Relaxed point defects in Ca11Al14O32 (C2)

Each is one defect in a periodic cell, named by the atoms that it adds and removes. Nearby atoms may have rearranged, and its site needn't be the most stable one. Unless it was free, the lattice is the bulk crystal's, which may come from another functional.

Si in place of one Al atom (Al13Ca11O32Si, charge -1), relaxed in r2SCAN:
57
Lattice="0.0774 -5.9932 8.4852 0.0774 5.9932 8.4852 -8.4858 -5.9932 -0.0007" pbc="T T T"
Ca -3.111 -1.639 1.192
O -7.11 -5.854 1.92
O -6.023 -3.567 2.859
O -4.62 -1.35 2.995
Al -7.299 -4.706 3.235
O -0.278 2.109 3.354
Ca -4.176 -3.313 4.236
Al -4.273 -0.151 4.224
O -7.023 -5.481 4.775
Ca -7.4 -7.735 5.173
Ca -1.198 1.401 5.207
O -2.255 -3.463 5.558
O -3.724 -1.155 5.558
O -5.213 -3.81 6.339
Al -2.319 -1.872 6.343
Al -6.584 -4.881 6.363
O -0.872 -0.936 6.368
O -8.066 -4.236 7.097
O -3.61 -7.022 7.335
O -6.396 -6.402 7.251
Ca -5.334 -1.611 7.286
Al -5.222 -7.683 7.432
Ca -3.337 -4.668 7.555
O -6.299 0.564 7.555
O -3.039 -2.304 7.901
O -1.256 3.938 8.215
Al 0.076 2.823 8.444
Ca -8.395 -6.321 8.469
Ca 0.029 -5.94 8.579
O -7.099 -2.063 8.752
O -5.257 -8.363 9.046
Al -3.114 -1.707 9.543
Ca -5.085 1.285 9.457
O -2.079 -5.392 9.555
O -4.735 -1.071 9.677
O -0.259 1.699 9.747
O -1.923 -0.45 9.788
Al -6.359 -1.504 10.276
Al -5.969 -7.94 10.615
O -7.397 -6.973 10.558
Si -3.117 -4.537 10.572
Al -1.688 1.097 10.607
O -3.075 2.134 10.606
O -2.623 -2.94 10.656
Ca -7.108 -4.702 11.523
O -6.761 -2.481 11.61
Ca -0.903 -1.823 11.785
O -2.867 -5.163 12.134
O -1.043 0.641 12.188
O -5.655 -5.388 13.21
O -1.658 -2.42 13.85
Al -0.946 1.31 13.799
O -7.845 -4.026 13.949
Al -6.25 -4.477 14.578
O -5.566 -2.888 14.765
O -1.239 0.196 15.111
Al -1.928 -1.44 15.199

Si in place of one Al atom (Al13Ca11O32Si, atomic moments summing to 0.2 μB), loosely relaxed in r2SCAN:
57
Lattice="0.0774 -5.9932 8.4852 0.0774 5.9932 8.4852 -8.4858 -5.9932 -0.0007" pbc="T T T"
Ca -3.079 -1.718 1.164
O -7.101 -5.823 1.884
O -6.217 -3.449 2.915
O -4.59 -1.253 2.914
Al -7.41 -4.693 3.164
Ca -4.21 -3.28 4.232
Al -4.204 -0.132 4.211
O -7.326 -5.315 4.786
Ca -7.42 -7.722 5.2
O -3.748 -1.199 5.529
Ca -1.16 1.324 5.472
O -2.26 -3.463 5.582
O -5.2 -3.848 6.316
Al -6.609 -4.859 6.353
Al -2.34 -1.87 6.366
O -0.903 -0.917 6.397
O -6.394 -6.406 7.173
O -8.048 -4.25 7.181
O -3.583 -7.039 7.322
Ca -5.319 -1.622 7.285
Al -5.211 -7.681 7.409
Ca -3.266 -4.677 7.494
O -6.275 0.525 7.478
O -3.05 -2.344 7.928
O -1.221 3.956 8.197
Ca -8.4 -6.319 8.49
Al 0.077 2.829 8.498
O -7.072 -2.076 8.778
O -5.284 -8.321 9.045
Ca -5.088 1.307 9.397
O -2.033 -5.402 9.582
Al -3.107 -1.731 9.568
O -4.717 -1.086 9.709
O -0.311 1.725 9.795
O -1.892 -0.517 9.877
Al -6.347 -1.482 10.294
Al -5.98 -7.862 10.607
O -7.406 -6.891 10.593
Al -1.746 1.091 10.616
O -3.153 2.102 10.633
O -2.663 -3.008 10.678
Si -2.026 -4.481 10.914
O -0.506 -4.112 11.482
Ca -7.216 -4.641 11.597
O -6.757 -2.437 11.636
Ca -0.853 -1.685 11.798
O -2.693 -5.228 12.206
O -1.082 0.646 12.202
O -5.556 -5.272 13.106
O -1.492 -2.441 13.816
Al -0.945 1.323 13.806
O -7.824 -4.05 13.915
Al -6.196 -4.471 14.526
O -5.568 -2.873 14.744
O -1.245 0.183 15.091
Al -1.899 -1.476 15.166
Ca -8.284 -5.98 16.931

Si in place of one Al atom (Al27Ca22O64Si, charge +1), relaxed in r2SCAN:
114
Lattice="-8.4084 0 8.4845 0 -11.9863 0 8.5631 0 8.4859" pbc="T T T"
O -0.382 -4.277 1.302
O 1.366 -11.826 1.886
O 0.982 -6.919 2.099
Al -1.813 -4.908 2.126
Si -2.1 -10.472 2.434
O 2.265 -9.455 2.912
O -0.577 -10.109 2.988
Ca 1.2 -4.662 3.122
O 1.656 -2.448 3.133
Al 1.077 -10.698 3.165
Ca -0.945 -7.682 3.313
O -2.769 -11.223 3.721
O -1.159 -5.357 3.708
Ca 4.27 -9.264 4.231
Al 4.278 -6.143 4.248
O 2.824 -5.315 4.66
O 1.162 -11.32 4.785
Ca 1.073 -1.741 5.195
O -1.589 -8.464 5.33
Al -1.023 -4.677 5.311
Ca -1.125 -10.677 5.44
O 0.578 -4.041 5.432
O -3.746 -1.183 5.526
O 4.688 -7.235 5.574
O -2.25 -3.462 5.572
Al 2.194 -4.481 6.06
O 3.273 -9.856 6.324
O -5.655 -8.867 6.263
O -5.2 -3.84 6.329
O 2.84 -2.885 6.267
Al 1.868 -10.867 6.358
Al 6.125 -7.884 6.369
Al -2.345 -1.875 6.357
O -0.914 -0.907 6.394
O -1.308 -5.833 6.577
Al -1.98 -7.477 6.673
Al 6.503 -1.476 6.693
O 0.43 -10.254 7.182
O -6.393 -6.399 7.201
O 2.089 -0.42 7.184
Ca 3.137 -7.629 7.298
O -3.59 -7.056 7.298
Ca -5.319 -1.634 7.286
O 4.896 -1.053 7.339
Al -5.217 -7.68 7.41
Al 3.268 -1.696 7.414
O -6.265 -11.446 7.487
Ca 5.21 -10.676 7.474
O 2.211 -5.454 7.513
Ca -3.228 -4.683 7.529
O 5.434 -8.364 7.94
O -3.066 -2.315 7.91
O -1.244 -8.074 8.181
O 7.251 -2.052 8.208
Ca -8.355 -0.015 8.437
Al 0.073 -9.165 8.5
Ca -8.395 -6.313 8.476
Ca 0.07 -5.997 8.491
Al 8.561 -3.175 8.486
Ca 0.078 -0.322 8.504
O 1.403 -8.079 8.788
O -7.082 -2.081 8.767
O -5.293 -8.326 9.044
O 3.205 -2.345 9.046
Ca -5.104 -10.671 9.431
Ca 3.362 -4.702 9.445
O -2.059 -5.449 9.454
O 6.447 -11.389 9.583
Al 5.371 -7.732 9.568
Al -3.124 -1.69 9.554
Ca -3.001 -7.627 9.666
O 3.762 -7.098 9.71
Ca 5.473 -1.714 9.66
O -4.745 -1.042 9.661
O -0.302 -10.253 9.808
O 6.575 -6.499 9.845
O -1.936 -0.422 9.77
Al 2.128 -7.485 10.302
Al -6.349 -1.482 10.277
O 1.469 -5.834 10.389
Al -1.752 -10.873 10.613
O -3.157 -9.857 10.623
Al -5.986 -7.871 10.608
O 5.341 -3.9 10.607
Al 2.505 -1.888 10.609
O 1.076 -0.92 10.577
O 5.827 -8.999 10.682
O -2.692 -2.888 10.693
Al -2.043 -4.481 10.909
O -4.547 -7.245 11.417
O 2.407 -3.473 11.396
O 3.965 -1.239 11.391
O -0.426 -4.047 11.535
Ca 1.244 -10.665 11.606
O 1.733 -8.46 11.636
Al 1.175 -4.685 11.665
Ca -0.929 -1.739 11.779
O -1.106 -11.354 12.195
O -2.682 -5.314 12.307
Ca 4.359 -3.288 12.726
Al 4.351 -0.129 12.691
O 2.929 -11.261 13.117
O 1.307 -5.354 13.271
Ca 1.136 -7.721 13.682
Al -0.961 -10.679 13.797
Ca -1.045 -4.676 13.845
O -1.517 -2.454 13.845
O 0.645 -10.053 13.921
O -2.194 -9.473 14.068
Al 2.273 -10.46 14.528
Al 1.962 -4.864 14.843
O -0.851 -6.923 14.906
O -1.251 -11.808 15.096
O 0.509 -4.257 15.654

Si in place of one Al atom (Al13Ca11O32Si, charge +1), loosely relaxed in HSE06:
57
Lattice="0.0774 -5.9932 8.4852 0.0774 5.9932 8.4852 -8.4858 -5.9932 -0.0007" pbc="T T T"
Ca -3.085 -1.709 1.166
O -7.107 -5.825 1.883
O -6.213 -3.455 2.916
O -4.59 -1.246 2.912
Al -7.407 -4.696 3.165
Ca -4.207 -3.275 4.228
Al -4.206 -0.124 4.208
O -7.318 -5.32 4.784
Ca -7.413 -7.728 5.198
Ca -1.117 1.323 5.442
O -3.746 -1.176 5.539
O -2.261 -3.46 5.577
O -5.203 -3.848 6.314
Al -6.609 -4.86 6.353
Al -2.345 -1.871 6.365
O -0.924 -0.898 6.42
O -6.387 -6.397 7.186
O -8.052 -4.255 7.179
O -3.581 -7.043 7.326
Ca -5.323 -1.636 7.289
Al -5.212 -7.678 7.412
Ca -3.266 -4.676 7.474
O -6.252 0.531 7.483
O -3.05 -2.347 7.929
O -1.231 3.94 8.199
Ca -8.35 -0.015 8.438
Ca -8.384 -6.312 8.497
Al -8.407 -3.168 8.496
O -7.071 -2.08 8.773
O -5.283 -8.329 9.046
Ca -5.117 1.305 9.432
O -2.034 -5.391 9.583
Al -3.11 -1.732 9.568
O -4.721 -1.088 9.705
O -0.313 1.717 9.788
O -1.904 -0.503 9.853
Al -6.351 -1.484 10.292
Al -5.978 -7.866 10.609
O -7.407 -6.905 10.59
Al -1.743 1.089 10.618
O -3.152 2.097 10.606
O -2.652 -3.004 10.675
Si -2.021 -4.477 10.915
O -0.502 -4.109 11.475
Ca -7.225 -4.643 11.606
O -6.763 -2.441 11.629
Ca -0.867 -1.678 11.808
O -2.689 -5.223 12.204
O -1.088 0.644 12.204
O -5.556 -5.266 13.109
O -1.499 -2.454 13.83
Al -0.948 1.325 13.804
O -7.828 -4.047 13.922
Al -6.2 -4.467 14.528
O -5.566 -2.873 14.752
O -1.241 0.185 15.093
Al -1.896 -1.472 15.168

Si in place of one Al atom (Al13Ca11O32Si, atomic moments summing to 0.2 μB), relaxed in HSE06:
57
Lattice="0.0774 -5.9932 8.4852 0.0774 5.9932 8.4852 -8.4858 -5.9932 -0.0007" pbc="T T T"
Ca -3.086 -1.759 1.152
O -7.094 -5.822 1.884
O -6.227 -3.432 2.928
O -4.588 -1.238 2.893
Al -7.404 -4.691 3.164
Ca -4.217 -3.275 4.234
Al -4.203 -0.132 4.206
O -7.319 -5.314 4.785
Ca -7.43 -7.718 5.198
O -3.754 -1.228 5.502
Ca -1.213 1.342 5.531
O -2.266 -3.473 5.584
O -5.203 -3.851 6.322
Al -6.614 -4.857 6.353
Al -2.345 -1.873 6.362
O -0.889 -0.956 6.398
O -6.389 -6.395 7.184
O -8.046 -4.25 7.19
O -3.585 -7.034 7.319
Ca -5.306 -1.604 7.29
Al -5.213 -7.682 7.404
Ca -3.265 -4.675 7.477
O -6.311 0.519 7.464
O -3.042 -2.355 7.931
O -1.198 3.989 8.21
Ca -8.354 -0.002 8.45
Ca 0.064 -0.306 8.481
Al 0.075 2.831 8.502
O -7.06 -2.088 8.779
O -5.288 -8.324 9.039
Ca -5.043 1.3 9.35
O -2.038 -5.397 9.587
Al -3.102 -1.729 9.566
O -4.714 -1.101 9.713
O -0.315 1.733 9.803
O -1.877 -0.538 9.908
Al -6.347 -1.481 10.293
Al -5.978 -7.861 10.6
O -7.399 -6.886 10.579
Al -1.749 1.084 10.62
O -2.668 -3.016 10.672
O -3.15 2.097 10.679
Si -2.021 -4.48 10.919
O -0.499 -4.108 11.457
Ca -7.231 -4.641 11.605
O -6.764 -2.438 11.629
Ca -0.844 -1.685 11.794
O -2.691 -5.224 12.207
O -1.073 0.64 12.205
O -5.558 -5.276 13.102
O -1.459 -2.411 13.819
Al -0.947 1.322 13.804
O -7.827 -4.051 13.903
Al -6.197 -4.469 14.522
O -5.601 -2.859 14.739
O -1.247 0.195 15.101
Al -1.893 -1.472 15.175

Si in place of one Al atom (Al13Ca11O32Si, charge -1), relaxed in HSE06:
57
Lattice="0.0774 -5.9932 8.4852 0.0774 5.9932 8.4852 -8.4858 -5.9932 -0.0007" pbc="T T T"
Ca -3.112 -1.649 1.193
O -7.109 -5.85 1.919
O -6.02 -3.566 2.857
O -4.619 -1.347 2.994
Al -7.295 -4.704 3.239
O -0.271 2.106 3.362
Ca -4.175 -3.311 4.232
Al -4.273 -0.147 4.223
O -7.01 -5.486 4.774
Ca -7.398 -7.734 5.171
Ca -1.201 1.411 5.202
O -2.257 -3.462 5.554
O -3.733 -1.154 5.557
O -5.215 -3.812 6.339
Al -2.326 -1.871 6.34
Al -6.585 -4.882 6.362
O -0.884 -0.932 6.363
O -8.063 -4.233 7.096
O -3.613 -7.021 7.338
O -6.396 -6.398 7.259
Ca -5.333 -1.617 7.294
Al -5.225 -7.681 7.433
Ca -3.345 -4.665 7.558
O -6.294 0.566 7.552
O -3.039 -2.303 7.9
O -1.256 3.939 8.22
Al 0.075 2.822 8.443
Ca -8.401 -6.316 8.463
Ca 0.031 -5.942 8.582
O -7.099 -2.064 8.754
O -5.254 -8.365 9.046
Al -3.112 -1.713 9.545
Ca -5.085 1.282 9.462
O -2.087 -5.396 9.556
O -4.732 -1.074 9.678
O -0.258 1.696 9.743
O -1.924 -0.455 9.786
Al -6.359 -1.501 10.276
O -7.39 -6.973 10.548
Al -5.966 -7.939 10.613
Si -3.122 -4.541 10.568
Al -1.685 1.09 10.607
O -3.071 2.125 10.609
O -2.62 -2.947 10.656
Ca -7.105 -4.7 11.523
O -6.766 -2.477 11.605
Ca -0.894 -1.836 11.784
O -2.87 -5.159 12.131
O -1.043 0.637 12.19
O -5.653 -5.38 13.208
Al -0.946 1.312 13.798
O -1.652 -2.413 13.856
O -7.847 -4.021 13.953
Al -6.252 -4.475 14.579
O -5.572 -2.884 14.766
O -1.241 0.201 15.114
Al -1.928 -1.437 15.204

Ge in place of one Al atom (Al13Ca11GeO32, charge +1), loosely relaxed in r2SCAN:
57
Lattice="0.0774 -5.9932 8.4852 0.0774 5.9932 8.4852 -8.4858 -5.9932 -0.0007" pbc="T T T"
Ca -3.091 -1.724 1.149
O -7.13 -5.819 1.881
O -6.169 -3.463 2.915
O -4.582 -1.244 2.91
Al -7.374 -4.689 3.175
O -2.745 0.69 3.863
Ca -4.19 -3.287 4.224
Al -4.229 -0.168 4.249
O -7.289 -5.341 4.784
Ca -7.414 -7.73 5.199
Ca -1.094 1.329 5.454
O -2.257 -3.466 5.581
O -3.781 -1.227 5.569
O -5.191 -3.861 6.311
Al -6.595 -4.873 6.353
Al -2.349 -1.883 6.377
O -0.925 -0.907 6.425
O -6.384 -6.408 7.188
O -8.031 -4.256 7.18
O -3.582 -7.057 7.311
Ca -5.337 -1.653 7.288
Al -5.211 -7.689 7.404
Ca -3.274 -4.692 7.448
O -6.262 0.525 7.479
O -3.047 -2.362 7.946
O -1.231 3.93 8.187
Ca -8.35 -0.017 8.414
Ca -8.375 -6.314 8.498
Al -8.401 -3.167 8.49
O -7.076 -2.072 8.774
O -5.287 -8.327 9.042
Ca -5.122 1.318 9.416
O -2.074 -5.435 9.47
Al -3.127 -1.677 9.555
O -4.74 -1.04 9.672
O -1.902 -0.465 9.81
O -0.293 1.731 9.792
Al -6.354 -1.469 10.287
Al -5.971 -7.869 10.612
O -7.402 -6.904 10.595
Al -1.735 1.109 10.601
O -3.148 2.11 10.589
O -2.747 -2.867 10.769
Ge -2.059 -4.465 10.925
O -0.429 -4.018 11.522
Ca -7.22 -4.641 11.598
O -6.744 -2.436 11.628
Ca -0.874 -1.66 11.821
O -1.094 0.659 12.19
O -5.577 -5.295 13.113
O -1.5 -2.463 13.826
Al -0.946 1.322 13.797
O -7.83 -4.044 13.918
Al -6.208 -4.476 14.525
O -5.562 -2.887 14.746
O -1.239 0.17 15.071
Al -1.899 -1.481 15.16

Ge in place of one Al atom (Al13Ca11GeO32, charge -1), relaxed in r2SCAN:
57
Lattice="0.0774 -5.9932 8.4852 0.0774 5.9932 8.4852 -8.4858 -5.9932 -0.0007" pbc="T T T"
Ca -3.077 -1.655 1.182
O -7.091 -5.861 1.924
O -6.012 -3.553 2.844
O -4.611 -1.314 2.968
Al -7.262 -4.717 3.246
O -0.25 2.073 3.388
Ca -4.176 -3.315 4.235
Al -4.276 -0.182 4.269
O -6.901 -5.502 4.762
Ca -7.372 -7.739 5.139
Ca -1.221 1.396 5.215
O -2.244 -3.492 5.544
O -3.74 -1.225 5.566
Al -2.302 -1.899 6.331
O -0.861 -0.951 6.331
Al -6.548 -4.891 6.364
O -5.186 -3.811 6.37
O -8.043 -4.251 7.084
O -3.593 -7.03 7.299
O -6.371 -6.4 7.272
Ca -5.327 -1.614 7.286
Al -5.202 -7.691 7.413
Ca -3.274 -4.682 7.501
O -6.307 0.578 7.565
O -3.004 -2.329 7.897
O -1.238 3.924 8.201
Ca -8.391 -6.314 8.444
Al -8.386 -3.174 8.425
Ca 0.016 -5.937 8.602
O -7.082 -2.065 8.743
O -5.225 -8.363 9.032
Ca -5.07 1.286 9.446
O -2.135 -5.442 9.479
Al -3.079 -1.654 9.512
O -4.722 -1.068 9.638
O -1.928 -0.362 9.681
O -0.221 1.721 9.75
Al -6.337 -1.504 10.261
O -7.377 -6.966 10.529
Al -5.95 -7.934 10.592
Ge -3.325 -4.492 10.573
Al -1.666 1.122 10.585
O -3.055 2.153 10.631
O -2.577 -2.819 10.678
Ca -7.122 -4.716 11.537
O -6.705 -2.505 11.587
Ca -0.855 -1.848 11.791
O -1.021 0.625 12.159
O -2.875 -5.17 12.255
O -5.677 -5.435 13.23
O -1.624 -2.419 13.84
Al -0.928 1.292 13.773
O -7.837 -4.021 13.919
Al -6.256 -4.482 14.58
O -5.564 -2.893 14.749
O -1.204 0.182 15.09
Al -1.905 -1.447 15.188

Ge in place of one Al atom (Al13Ca11GeO32, atomic moments summing to 0.4 μB), loosely relaxed in r2SCAN:
57
Lattice="0.0774 -5.9932 8.4852 0.0774 5.9932 8.4852 -8.4858 -5.9932 -0.0007" pbc="T T T"
Ca -3.084 -1.671 1.162
O -7.114 -5.828 1.87
O -6.234 -3.463 2.891
O -4.594 -1.298 2.937
Al -7.456 -4.693 3.14
O -2.749 0.667 3.926
Ca -4.221 -3.309 4.224
Al -4.237 -0.189 4.251
O -7.297 -5.332 4.761
Ca -7.415 -7.732 5.186
Ca -1.099 1.315 5.401
O -2.266 -3.49 5.567
O -3.8 -1.262 5.576
Al -6.6 -4.887 6.336
O -5.196 -3.878 6.311
Al -2.349 -1.904 6.362
O -0.915 -0.939 6.395
O -6.398 -6.443 7.136
O -8.031 -4.278 7.181
O -3.581 -7.07 7.285
Ca -5.326 -1.675 7.3
Al -5.207 -7.702 7.389
Ca -3.267 -4.705 7.522
O -6.256 0.525 7.482
O -3.028 -2.37 7.942
O -1.24 3.903 8.185
Ca -8.342 -0.028 8.415
Ca -8.381 -6.31 8.475
Al -8.395 -3.174 8.483
O -7.075 -2.076 8.768
O -5.279 -8.329 9.031
O -1.9 -5.488 9.428
Ca -5.121 1.311 9.425
Al -3.104 -1.64 9.537
O -4.736 -1.036 9.645
O -1.93 -0.359 9.668
O -0.27 1.758 9.812
Al -6.341 -1.474 10.277
Al -5.975 -7.872 10.596
O -7.402 -6.901 10.56
Al -1.73 1.129 10.584
O -3.143 2.136 10.607
O -2.62 -2.697 10.819
Ge -2.271 -4.466 10.863
O -0.532 -4.094 11.499
Ca -7.165 -4.639 11.556
O -6.728 -2.428 11.627
Ca -0.815 -1.714 11.832
O -1.096 0.63 12.164
O -5.607 -5.35 13.127
O -1.457 -2.473 13.84
Al -0.953 1.302 13.772
O -7.837 -4.052 13.894
Al -6.222 -4.495 14.519
O -5.56 -2.912 14.741
O -1.225 0.154 15.051
Al -1.888 -1.49 15.16

Ge in place of one Al atom (Al13Ca11GeO32, charge +1), loosely relaxed in HSE06:
57
Lattice="0.0774 -5.9932 8.4852 0.0774 5.9932 8.4852 -8.4858 -5.9932 -0.0007" pbc="T T T"
Ca -3.094 -1.737 1.148
O -7.131 -5.815 1.877
O -6.167 -3.461 2.91
O -4.574 -1.246 2.91
Al -7.369 -4.688 3.173
O -2.743 0.696 3.861
Ca -4.189 -3.297 4.223
Al -4.228 -0.166 4.248
O -7.29 -5.335 4.782
Ca -7.417 -7.724 5.198
Ca -1.085 1.321 5.467
O -2.259 -3.465 5.581
O -3.783 -1.228 5.567
O -5.202 -3.855 6.308
Al -6.6 -4.872 6.353
Al -2.352 -1.885 6.382
O -0.933 -0.91 6.43
O -6.389 -6.406 7.188
O -8.031 -4.253 7.186
O -3.585 -7.061 7.311
Ca -5.331 -1.647 7.299
Al -5.217 -7.686 7.404
Ca -3.285 -4.691 7.432
O -6.262 0.529 7.477
O -3.05 -2.373 7.948
O -1.231 3.931 8.188
Ca -8.34 -0.027 8.41
Ca -8.386 -6.315 8.498
Al -8.402 -3.167 8.496
O -7.075 -2.075 8.775
O -5.285 -8.33 9.04
Ca -5.118 1.309 9.417
O -2.079 -5.433 9.475
Al -3.126 -1.679 9.552
O -4.738 -1.047 9.681
O -1.904 -0.469 9.812
O -0.296 1.729 9.794
Al -6.358 -1.467 10.288
Al -5.965 -7.866 10.61
O -7.391 -6.9 10.587
Al -1.736 1.104 10.603
O -3.146 2.105 10.592
O -2.74 -2.872 10.764
Ge -2.052 -4.466 10.925
O -0.426 -4.016 11.52
Ca -7.224 -4.643 11.603
O -6.748 -2.435 11.625
Ca -0.863 -1.648 11.814
O -1.095 0.658 12.193
O -5.57 -5.285 13.112
O -1.496 -2.46 13.828
Al -0.946 1.327 13.795
O -7.83 -4.042 13.916
Al -6.208 -4.474 14.525
O -5.568 -2.884 14.748
O -1.24 0.173 15.07
Al -1.899 -1.48 15.161

Ge in place of one Al atom (Al13Ca11GeO32, charge -1), relaxed in HSE06:
57
Lattice="0.0774 -5.9932 8.4852 0.0774 5.9932 8.4852 -8.4858 -5.9932 -0.0007" pbc="T T T"
Ca -3.08 -1.661 1.18
O -7.093 -5.858 1.923
O -6.006 -3.555 2.843
O -4.607 -1.312 2.968
Al -7.261 -4.713 3.246
O -0.243 2.078 3.385
Ca -4.172 -3.313 4.228
Al -4.273 -0.177 4.268
O -6.909 -5.504 4.761
Ca -7.371 -7.738 5.142
Ca -1.213 1.404 5.206
O -2.247 -3.491 5.544
O -3.749 -1.225 5.566
Al -2.31 -1.897 6.332
O -0.872 -0.95 6.331
Al -6.551 -4.894 6.361
O -5.189 -3.817 6.361
O -8.038 -4.248 7.087
O -3.596 -7.032 7.297
O -6.372 -6.4 7.272
Ca -5.327 -1.622 7.29
Al -5.205 -7.691 7.415
Ca -3.281 -4.681 7.504
O -6.305 0.579 7.562
O -3.004 -2.329 7.899
O -1.238 3.924 8.206
Ca -8.391 -6.31 8.441
Al -8.385 -3.174 8.427
Ca 0.015 -5.939 8.602
O -7.081 -2.065 8.743
O -5.223 -8.366 9.032
Ca -5.075 1.285 9.449
O -2.146 -5.445 9.476
Al -3.078 -1.657 9.514
O -4.719 -1.065 9.635
O -1.924 -0.367 9.681
O -0.22 1.717 9.749
Al -6.335 -1.501 10.26
O -7.37 -6.97 10.523
Al -5.946 -7.934 10.594
Ge -3.317 -4.495 10.579
Al -1.664 1.116 10.586
O -3.05 2.147 10.627
O -2.581 -2.82 10.681
Ca -7.119 -4.714 11.538
O -6.711 -2.497 11.585
Ca -0.854 -1.855 11.792
O -1.023 0.624 12.162
O -2.87 -5.171 12.257
O -5.673 -5.428 13.229
O -1.616 -2.417 13.848
Al -0.928 1.295 13.772
O -7.839 -4.018 13.919
Al -6.258 -4.482 14.58
O -5.57 -2.893 14.753
O -1.208 0.188 15.092
Al -1.904 -1.446 15.191

Ge in place of one Al atom (Al13Ca11GeO32, atomic moments summing to 0.4 μB), relaxed in HSE06:
57
Lattice="0.0774 -5.9932 8.4852 0.0774 5.9932 8.4852 -8.4858 -5.9932 -0.0007" pbc="T T T"
Ca -3.085 -1.682 1.163
O -7.106 -5.826 1.869
O -6.231 -3.465 2.889
O -4.594 -1.304 2.941
Al -7.453 -4.693 3.138
O -2.748 0.663 3.92
Ca -4.218 -3.31 4.226
Al -4.237 -0.187 4.249
O -7.298 -5.331 4.76
Ca -7.419 -7.732 5.188
Ca -1.097 1.314 5.396
O -2.263 -3.486 5.564
O -3.803 -1.26 5.576
Al -6.604 -4.885 6.335
O -5.202 -3.876 6.307
Al -2.352 -1.903 6.361
O -0.922 -0.941 6.4
O -6.4 -6.44 7.136
O -8.033 -4.277 7.183
O -3.582 -7.069 7.288
Ca -5.324 -1.671 7.303
Al -5.21 -7.699 7.389
Ca -3.267 -4.701 7.515
O -6.254 0.529 7.481
O -3.032 -2.369 7.941
O -1.24 3.903 8.187
Ca -8.343 -0.026 8.423
Ca -8.389 -6.309 8.474
Al -8.397 -3.175 8.484
O -7.074 -2.078 8.766
O -5.278 -8.33 9.029
O -1.9 -5.489 9.431
Ca -5.12 1.31 9.426
Al -3.103 -1.642 9.537
O -4.734 -1.039 9.651
O -1.93 -0.363 9.672
O -0.27 1.754 9.811
Al -6.342 -1.475 10.276
Al -5.974 -7.874 10.595
O -7.397 -6.904 10.555
Al -1.729 1.125 10.586
O -3.142 2.128 10.612
O -2.609 -2.705 10.809
Ge -2.264 -4.47 10.863
O -0.525 -4.09 11.505
Ca -7.166 -4.642 11.558
O -6.735 -2.427 11.624
Ca -0.818 -1.714 11.829
O -1.098 0.628 12.167
O -5.601 -5.337 13.124
O -1.459 -2.47 13.844
Al -0.952 1.304 13.771
O -7.836 -4.051 13.895
Al -6.22 -4.491 14.52
O -5.564 -2.906 14.74
O -1.225 0.157 15.052
Al -1.887 -1.488 15.162

Ga in place of one Ca atom (Al14Ca10GaO32, charge +1), loosely relaxed in r2SCAN:
57
Lattice="0.0774 -5.9932 8.4852 0.0774 5.9932 8.4852 -8.4858 -5.9932 -0.0007" pbc="T T T"
Ca -3.121 -1.588 1.182
O -7.128 -5.848 1.92
O -3.131 -3.74 2.196
O -6.075 -3.561 2.942
Al -7.351 -4.707 3.218
Ca -4.187 -3.25 4.248
Al -4.185 -0.094 4.231
O -7.275 -5.385 4.822
Ca -7.447 -7.761 5.149
Ca -1.102 1.298 5.378
O -2.237 -3.525 5.516
O -3.732 -1.226 5.517
O -5.217 -3.834 6.346
Al -2.328 -1.933 6.329
Al -6.608 -4.867 6.389
O -0.9 -0.955 6.351
O -8.095 -4.281 7.176
O -3.601 -7.143 7.254
O -6.397 -6.366 7.285
Ca -5.327 -1.637 7.285
Al -5.266 -7.689 7.447
Ca -3.241 -4.704 7.491
O -6.306 0.533 7.524
O -3.004 -2.379 7.923
O -1.279 3.855 8.127
Ca 0.008 -0.348 8.424
Ca 0.078 -5.989 8.478
Al 0.07 2.802 8.508
O -7.106 -2.071 8.77
O -5.397 -8.29 9.101
O -2.094 -0.134 9.404
Ca -5.06 1.295 9.447
O -2.063 -5.285 9.479
Al -3.046 -1.579 9.499
O -4.723 -1.116 9.683
O -0.205 1.71 9.862
Al -6.352 -1.495 10.28
Al -1.735 1.127 10.562
Al -6.077 -7.951 10.706
O -2.256 -2.525 10.762
O -7.712 -7.248 10.894
Al -1.963 -4.31 10.925
O -4.655 -7.15 11.403
Ca -7.132 -4.673 11.613
O -0.352 -3.921 11.634
O -6.7 -2.489 11.615
Ga -0.814 -1.808 11.886
O -1.196 0.336 12.121
O -2.711 -5.141 12.278
O -5.542 -5.266 13.177
O -1.325 -2.28 13.635
Al -0.99 1.189 13.703
O -7.871 -4.153 13.788
Al -6.271 -4.496 14.554
O -5.713 -2.876 14.811
Al -1.888 -1.486 15.102
O -1.252 0.154 15.073

Ga in place of one Ca atom (Al14Ca10GaO32, charge -1), loosely relaxed in r2SCAN:
57
Lattice="0.0774 -5.9932 8.4852 0.0774 5.9932 8.4852 -8.4858 -5.9932 -0.0007" pbc="T T T"
Ca -3.087 -1.691 1.154
O -6.957 -5.841 1.991
O -4.593 -1.24 2.884
O -6.188 -3.412 2.998
Al -7.356 -4.693 3.199
O -2.714 0.664 3.841
Ca -4.191 -3.27 4.226
Al -4.182 -0.158 4.213
O -7.27 -5.363 4.816
Ca -7.459 -7.74 5.164
Ca -1.102 1.324 5.374
O -2.194 -3.443 5.527
O -3.787 -1.275 5.517
O -5.18 -3.883 6.299
Al -2.346 -1.883 6.342
Al -6.605 -4.864 6.376
O -0.926 -0.9 6.403
O -8.063 -4.246 7.164
O -3.597 -7.098 7.326
O -6.38 -6.37 7.266
Ca -5.303 -1.613 7.324
Al -5.236 -7.69 7.416
O -5.682 0.599 7.367
Ca -3.309 -4.698 7.476
O -3.019 -2.358 7.913
O -1.239 3.924 8.205
Ca -8.401 -6.293 8.486
Ga -0.299 -5.512 8.509
Al -8.378 -3.135 8.488
O -6.946 -2.229 8.786
O -5.313 -8.365 9.038
Ca -5.107 1.254 9.43
O -2.187 -5.445 9.463
Al -3.091 -1.714 9.553
O -4.704 -1.106 9.69
O -1.909 -0.437 9.772
O -0.294 1.735 9.779
Al -6.346 -1.501 10.276
Al -5.979 -7.88 10.606
O -7.405 -6.903 10.565
Al -1.721 1.108 10.605
O -3.125 2.119 10.631
O -2.641 -2.88 10.719
Al -2.034 -4.482 10.931
O -0.409 -4.083 11.539
Ca -7.207 -4.663 11.572
O -6.802 -2.461 11.621
Ca -0.88 -1.746 11.777
O -1.054 0.634 12.18
O -5.518 -5.229 13.014
O -1.49 -2.452 13.833
Al -0.913 1.304 13.793
O -7.77 -4.135 13.936
Al -6.077 -4.45 14.486
O -5.603 -2.783 14.663
O -1.359 0.182 15.042
Al -1.897 -1.494 15.183
